Relaxed surfaces of AgMo6Te6 (C2/m)

Miller indices refer to the conventional cell with roughly a = 17.4 Å, b = 4.6 Å, c = 9.1 Å, beta = 118.8°. A slab's termination, or an adsorbate's site, needn't be the most stable one. Unless it was free, the lattice is the bulk crystal's, which may come from another functional.

A (20-1) slab (2 Ag, 12 Mo and 12 Te atoms), relaxed in r2SCAN+D4:
26
Lattice="4.5735 0 0 2.2868 9.1613 0 0 0 28.8274" pbc="T T F"
Te 4.574 9.138 7.276
Te 2.287 6.149 8.442
Mo 2.287 8.923 8.961
Te 4.574 2.554 9.135
Mo 4.574 7.517 9.557
Mo 2.287 0.978 9.9
Ag 2.287 4.153 10.5
Mo 2.287 7.323 11.045
Mo 4.574 0.789 11.389
Te 4.574 5.753 11.824
Mo 4.574 8.538 11.991
Te 2.287 2.139 12.524
Te 2.287 8.327 13.673
Te 2.287 4.986 15.154
Te 4.574 2.013 16.304
Mo 4.574 4.775 16.836
Te 4.574 7.56 17.004
Mo 2.287 3.363 17.438
Mo 2.287 5.99 17.782
Ag 2.287 9.16 18.327
Mo 4.574 3.174 18.927
Mo 4.574 5.796 19.271
Te 2.287 1.598 19.692
Mo 2.287 4.39 19.866
Te 2.287 7.164 20.385
Te 4.574 4.175 21.551
